Relaxed structures: I4/mcm Hf2Si(001) on Fm-3m LaTe(100)

1 cell of Hf2Si(001) on 2 of LaTe(100), with [010] along [001]; the film is strained by −1.1% and −1.1% in the plane and +0.7% along its normal. The learned potential PET-MAD placed the film on the substrate, for up to three pairs of terminations. DFT then relaxed up to 6 Å on each side of the interface, with the rest of the substrate held and the rest of the film rigid, and the same atoms of each slab alone.

The interface (20 Hf, 8 La, 10 Si and 8 Te atoms), relaxed in r2SCAN+rVV10:
46
Lattice="4.5725 4.5725 0 -4.5725 4.5725 0 0 0 38.4" pbc="T T F"
Te -4.557 4.565 7.221
Te 0.015 4.565 7.221
La -2.271 2.28 7.633
La -2.271 6.853 7.633
La -4.565 4.566 10.553
La 0.008 4.566 10.553
Te -2.278 2.281 10.708
Te -2.278 6.853 10.708
Te -0.039 4.501 13.765
Te -4.536 4.578 13.767
La 2.256 6.782 13.971
La -2.244 6.856 13.97
La 0.247 4.746 16.911
La -0.241 8.831 16.91
Te 1.994 1.994 17.223
Te -2.063 2.515 17.229
Hf -0.392 1.783 19.711
Hf -1.867 4.884 19.709
Hf 2.741 3.237 19.783
Hf 1.256 6.323 19.783
Si 0.422 4.055 20.925
Si 0.436 8.64 20.927
Hf 1.286 1.765 22.23
Hf -1.847 3.205 22.23
Hf 2.724 4.904 22.255
Hf -0.414 6.339 22.256
Si 0.435 4.049 23.568
Si 0.441 8.627 23.568
Hf -0.417 1.765 24.865
Hf 2.724 3.197 24.865
Hf -1.847 4.908 24.865
Hf 1.295 6.337 24.866
Si 0.438 4.051 26.164
Si 0.438 8.624 26.163
Hf 1.296 1.765 27.482
Hf -1.849 3.192 27.483
Hf 2.723 4.91 27.479
Hf -0.421 6.339 27.481
Si 0.438 4.052 28.772
Si 0.436 8.624 28.771
Hf -0.321 1.766 30.092
Hf 2.722 3.295 30.091
Hf -1.85 4.806 30.092
Hf 1.195 6.34 30.088
Si 0.44 4.053 31.244
Si 0.436 8.625 31.246

The strained slab of I4/mcm Hf2Si(001) alone (20 Hf and 10 Si atoms), relaxed in r2SCAN+rVV10:
30
Lattice="4.5725 4.5725 0 -4.5725 4.5725 0 0 0 25.6" pbc="T T F"
Hf -0.38 1.754 7.032
Hf 2.721 3.227 7.031
Hf -1.851 4.855 7.032
Hf 1.25 6.327 7.032
Si 0.435 4.04 8.24
Si 0.435 8.613 8.24
Hf 1.282 1.754 9.554
Hf -1.851 3.194 9.554
Hf 2.721 4.888 9.554
Hf -0.412 6.327 9.554
Si 0.435 4.041 10.879
Si 0.435 8.613 10.879
Hf -0.421 1.754 12.173
Hf 2.72 3.186 12.173
Hf -1.851 4.897 12.173
Hf 1.291 6.326 12.174
Si 0.434 4.04 13.472
Si 0.434 8.613 13.471
Hf 1.292 1.754 14.79
Hf -1.852 3.182 14.791
Hf 2.719 4.899 14.787
Hf -0.425 6.328 14.789
Si 0.434 4.041 16.079
Si 0.432 8.614 16.079
Hf -0.325 1.756 17.4
Hf 2.719 3.284 17.399
Hf -1.853 4.795 17.4
Hf 1.191 6.329 17.396
Si 0.436 4.042 18.552
Si 0.432 8.615 18.554

The interface (20 Hf, 8 La, 10 Si and 8 Te atoms), relaxed in r2SCAN+rVV10:
46
Lattice="4.5725 4.5725 0 -4.5725 4.5725 0 0 0 38.4" pbc="T T F"
Te -4.557 4.565 7.115
Te 0.015 4.565 7.115
La -2.271 2.28 7.528
La -2.271 6.853 7.528
La -4.565 4.566 10.448
La 0.008 4.566 10.448
Te -2.278 2.281 10.603
Te -2.278 6.853 10.603
La 2.259 2.285 13.768
La 2.259 6.843 13.768
Te -0.033 4.564 13.86
Te 4.552 4.564 13.864
Te 2.209 2.288 16.899
Te 2.209 6.83 16.898
La -0.067 4.559 17.64
La 4.485 4.559 17.635
Si -0.154 2.272 19.776
Si -0.154 6.844 19.777
Hf 2.133 3.074 20.96
Hf -0.972 4.558 21.045
Hf 2.133 6.041 20.96
Hf -3.915 4.558 21.054
Si -0.153 2.274 22.269
Si -0.153 6.841 22.269
Hf -2.44 3.12 23.548
Hf -2.44 5.995 23.548
Hf 0.702 4.557 23.551
Hf 3.563 4.558 23.552
Si -0.154 2.271 24.881
Si -0.154 6.843 24.88
Hf 2.133 3.128 26.164
Hf -3.87 4.556 26.165
Hf -1.009 4.557 26.164
Hf 2.132 5.989 26.164
Si -0.152 2.271 27.468
Si -0.153 6.843 27.469
Hf -2.441 3.12 28.781
Hf 0.695 4.557 28.784
Hf 3.569 4.559 28.783
Hf -2.44 5.995 28.783
Si -0.155 2.27 30.043
Si -0.154 6.843 30.041
Hf 2.132 3.067 31.289
Hf -3.93 4.555 31.287
Hf -0.952 4.558 31.287
Hf 2.131 6.049 31.288

The strained slab of I4/mcm Hf2Si(001) alone (20 Hf and 10 Si atoms), relaxed in r2SCAN+rVV10:
30
Lattice="4.5725 4.5725 0 -4.5725 4.5725 0 0 0 25.6" pbc="T T F"
Si -0.199 2.267 7.073
Si -0.199 6.84 7.073
Hf 2.087 3.047 8.241
Hf -3.992 4.554 8.242
Hf -0.979 4.554 8.241
Hf 2.087 6.06 8.242
Si -0.199 2.267 9.523
Si -0.199 6.84 9.523
Hf -2.485 3.121 10.815
Hf 0.654 4.554 10.815
Hf 3.52 4.554 10.815
Hf -2.485 5.986 10.815
Si -0.199 2.267 12.154
Si -0.2 6.84 12.154
Hf 2.087 3.124 13.422
Hf -3.915 4.553 13.423
Hf -1.055 4.553 13.422
Hf 2.086 5.985 13.422
Si -0.198 2.267 14.726
Si -0.199 6.839 14.727
Hf -2.486 3.117 16.039
Hf 0.649 4.553 16.042
Hf 3.523 4.555 16.041
Hf -2.485 5.991 16.041
Si -0.201 2.266 17.301
Si -0.2 6.84 17.299
Hf 2.087 3.063 18.548
Hf -3.976 4.551 18.545
Hf -0.997 4.555 18.545
Hf 2.086 6.045 18.546

The interface (20 Hf, 8 La, 10 Si and 8 Te atoms), relaxed in r2SCAN+rVV10:
46
Lattice="4.5725 4.5725 0 -4.5725 4.5725 0 0 0 38.4" pbc="T T F"
Te -4.557 4.565 6.89
Te 0.015 4.565 6.89
La -2.271 2.28 7.303
La -2.271 6.853 7.303
La -4.565 4.566 10.223
La 0.008 4.566 10.223
Te -2.278 2.281 10.377
Te -2.278 6.853 10.377
La 2.203 2.35 13.531
La 2.161 6.875 13.528
Te -0.128 4.594 13.586
Te 4.492 4.629 13.621
Te 2.215 2.508 16.701
Te 1.944 6.806 16.681
La -0.309 4.56 17.003
La -0.083 0.193 17.085
Si -0.367 2.443 19.065
Hf 1.987 3.223 20.015
Hf 1.795 6.317 19.967
Hf -4.18 4.725 20.322
Hf -1.235 4.767 20.27
Si -0.404 2.475 21.454
Si -0.403 7.022 21.492
Hf -2.692 3.309 22.744
Hf -2.695 6.184 22.743
Hf 0.437 4.746 22.765
Hf 3.305 4.754 22.76
Si -0.411 2.463 24.079
Si -0.411 7.036 24.052
Hf 1.874 3.321 25.354
Hf -4.129 4.749 25.355
Hf -1.268 4.75 25.354
Hf 1.872 6.182 25.354
Si -0.411 2.464 26.637
Si -0.412 7.036 26.668
Hf -2.701 3.321 27.97
Hf 3.303 4.75 27.973
Hf 0.444 4.752 27.973
Hf -2.697 6.181 27.973
Si -0.415 2.464 29.239
Si -0.413 7.038 29.262
Hf 1.865 3.237 30.504
Hf -1.186 4.746 30.503
Hf -4.207 4.759 30.502
Hf 1.874 6.261 30.501
Si -0.417 2.466 31.721

The strained slab of I4/mcm Hf2Si(001) alone (20 Hf and 10 Si atoms), relaxed in r2SCAN+rVV10:
30
Lattice="4.5725 4.5725 0 -4.5725 4.5725 0 0 0 25.92" pbc="T T F"
Si -0.613 2.572 6.6
Hf 0.19 0.272 7.818
Hf 1.688 3.375 7.818
Hf -1.416 4.872 7.818
Hf 1.659 6.341 7.818
Si -0.613 2.572 9.046
Si -0.613 7.144 9.035
Hf 1.672 1.723 10.332
Hf -2.897 3.421 10.332
Hf 0.236 4.857 10.332
Hf 3.111 4.86 10.332
Si -0.613 2.571 11.679
Si -0.613 7.144 11.659
Hf 0.244 0.285 12.959
Hf 1.674 3.429 12.958
Hf -1.468 4.858 12.958
Hf 1.673 6.29 12.958
Si -0.611 2.572 14.241
Si -0.612 7.144 14.273
Hf 1.676 1.716 15.578
Hf -2.901 3.428 15.575
Hf 0.244 4.86 15.577
Hf 3.103 4.857 15.578
Si -0.615 2.571 16.844
Si -0.613 7.146 16.866
Hf 0.165 0.294 18.106
Hf 1.665 3.345 18.108
Hf -1.386 4.854 18.108
Hf 1.674 6.369 18.105
Si -0.617 2.574 19.325
